Relaxed crystal structures

Th2PdZn16 (R3m), relaxed in r2SCAN:
{"group": "R3m", "cell": {"a": 8.958, "c": 13.081}, "sites": [["Th", "3a", 0, 0, 0], ["Th", "3a", 0, 0, 0.3225], ["Pd", "3a", 0, 0, 0.5584], ["Zn", "3a", 0, 0, 0.7612], ["Zn", "9b", 0.1648, 0.8352, 0.1473], ["Zn", "9b", 0.1654, 0.8346, 0.4924], ["Zn", "9b", 0.1696, 0.8304, 0.8399], ["Zn", "18c", 0.0472, 0.3805, 0.3253]]}

Th2Ag2Zn15 (R-3m), relaxed in r2SCAN:
{"group": "R-3m", "cell": {"a": 9.018, "c": 13.178}, "sites": [["Th", "6c", 0, 0, 0.343], ["Ag", "6c", 0, 0, 0.1058], ["Zn", "9d", 0.5, 0, 0.5], ["Zn", "18f", 0.2901, 0, 0], ["Zn", "18h", 0.1633, 0.8367, 0.4874]]}

Pd9ZnSb2 (P4/mmm), relaxed in PBEsol:
{"group": "P4/mmm", "cell": {"a": 3.955, "c": 11.738}, "sites": [["Pd", "1a", 0, 0, 0], ["Pd", "2e", 0, 0.5, 0.5], ["Pd", "2g", 0, 0, 0.3336], ["Pd", "4i", 0, 0.5, 0.1603], ["Zn", "1c", 0.5, 0.5, 0], ["Sb", "2h", 0.5, 0.5, 0.3218]]}

Y2Pd5Zn5 (Pmmm), relaxed in r2SCAN:
{"group": "Pmmm", "cell": {"a": 4.334, "b": 5.182, "c": 9.099}, "sites": [["Y", "1a", 0, 0, 0], ["Y", "1g", 0, 0.5, 0.5], ["Pd", "1d", 0.5, 0, 0.5], ["Pd", "2q", 0, 0, 0.3198], ["Pd", "2r", 0, 0.5, 0.1672], ["Zn", "1f", 0.5, 0.5, 0], ["Zn", "4v", 0.5, 0.2489, 0.25]]}

Ba3PdZn2 (Pnma), relaxed in r2SCAN:
{"group": "Pnma", "cell": {"a": 13.662, "b": 4.587, "c": 13.589}, "sites": [["Ba", "4c", 0.0671, 0.25, 0.1283], ["Ba", "4c", 0.2111, 0.25, 0.8067], ["Ba", "4c", 0.3915, 0.25, 0.0603], ["Pd", "4c", 0.127, 0.25, 0.3711], ["Zn", "4c", 0.2815, 0.25, 0.4923], ["Zn", "4c", 0.4558, 0.25, 0.8183]]}

Ba3PdZn2 (C2/m), relaxed in r2SCAN:
{"group": "C2/m", "cell": {"a": 15.927, "b": 4.621, "c": 13.919, "beta": 124.89}, "sites": [["Ba", "4i", 0.6412, 0, 0.8431], ["Ba", "4i", 0.6367, 0, 0.1883], ["Ba", "4i", 0.6305, 0, 0.4919], ["Zn", "4i", 0.9445, 0, 0.0449], ["Zn", "4i", 0.9408, 0, 0.3792], ["Pd", "4i", 0.9671, 0, 0.7285]]}

Y2Pd4Zn3 (Cmce), relaxed in r2SCAN:
{"group": "Cmce", "cell": {"a": 5.547, "b": 15.077, "c": 7.55}, "sites": [["Y", "8f", 0, 0.1133, 0.4187], ["Pd", "8e", 0.25, 0.4418, 0.25], ["Pd", "8f", 0, 0.178, 0.0232], ["Zn", "4a", 0, 0, 0], ["Zn", "8e", 0.25, 0.2727, 0.25]]}
